Relaxed structures: Si0.125Ge0.875/Si0.4375Ge0.5625 on Si(001)

Each layer is strained to the substrate's lattice, and an alloy is one quasirandom cell.

A superlattice of the two layers (Ge68Si28), relaxed in r2SCAN:
96
Lattice="7.682 0 0 0 7.682 0 0 0 34.1623" pbc="T T T"
Si 0.025 0.001 0.725
Ge 3.814 0.015 0.729
Ge 3.846 3.826 0.686
Ge 7.678 3.843 0.69
Si 1.896 0.004 2.129
Ge 5.786 0.003 2.13
Ge 1.923 3.84 2.138
Ge 5.76 3.84 2.147
Ge 1.941 1.892 3.575
Ge 5.739 1.917 3.601
Ge 1.918 5.792 3.555
Ge 5.764 5.766 3.582
Ge 0.004 1.919 5.021
Si 3.835 1.914 5.012
Ge 0.005 5.765 5.028
Ge 3.835 5.769 5.019
Ge 3.84 0.03 6.447
Ge 3.836 3.813 6.442
Ge 0.001 0.006 6.478
Ge 0.004 3.836 6.473
Ge 1.929 0.009 7.914
Ge 5.753 0.009 7.913
Ge 1.925 3.832 7.92
Ge 5.756 3.832 7.919
Ge 1.943 1.917 9.383
Ge 5.739 1.914 9.389
Ge 1.92 5.765 9.355
Ge 5.762 5.769 9.36
Ge 0.005 1.891 10.824
Si 3.837 1.917 10.8
Ge 0.005 5.794 10.825
Ge 3.837 5.763 10.803
Ge 3.813 0.029 12.231
Ge 0.001 3.837 12.244
Ge 3.839 3.811 12.219
Si 0.024 0.007 12.261
Si 1.904 0.012 13.647
Ge 5.778 0.011 13.647
Ge 1.926 3.83 13.688
Ge 5.755 3.83 13.68
Ge 1.945 1.877 15.119
Ge 5.735 1.909 15.136
Ge 1.917 5.804 15.077
Ge 5.762 5.772 15.097
Ge 0.002 5.797 16.55
Ge 3.836 5.777 16.533
Ge 0.001 1.883 16.56
Si 3.838 1.904 16.552
Ge 3.864 0.019 17.988
Ge 0.006 3.841 17.965
Ge 3.833 3.821 17.955
Si 7.66 7.68 17.99
Ge 1.917 3.857 19.425
Ge 5.764 3.855 19.412
Ge 1.891 7.667 19.394
Si 5.789 7.666 19.381
Ge 5.769 1.878 20.822
Si 1.891 5.773 20.815
Si 5.792 5.798 20.782
Ge 1.915 1.911 20.859
Si 3.852 1.906 22.224
Si 7.673 1.888 22.245
Ge 3.849 5.773 22.162
Si 7.674 5.794 22.181
Ge 3.842 0.012 23.638
Ge 3.874 3.826 23.609
Ge 7.651 3.857 23.576
Si 7.68 7.665 23.604
Ge 1.908 3.861 25.024
Si 5.777 3.863 25.022
Si 1.887 7.657 24.996
Si 5.794 7.659 24.997
Ge 1.881 1.878 26.425
Ge 5.801 1.913 26.393
Si 1.911 5.796 26.396
Si 5.772 5.77 26.368
Ge 3.851 1.909 27.827
Ge 3.85 5.775 27.766
Ge 7.673 5.797 27.796
Si 7.671 1.888 27.852
Si 7.652 0.013 29.237
Ge 7.68 3.828 29.209
Ge 3.843 3.86 29.242
Ge 3.874 7.664 29.269
Ge 1.883 7.659 30.647
Ge 1.905 3.867 30.679
Ge 5.777 3.865 30.688
Si 5.799 7.657 30.657
Ge 1.911 1.912 32.101
Ge 5.775 1.879 32.088
Si 1.877 5.774 32.08
Si 5.807 5.799 32.071
Ge 3.842 5.778 33.419
Si 0.001 1.888 33.507
Si 3.843 1.905 33.471
Si 0.002 5.798 33.477
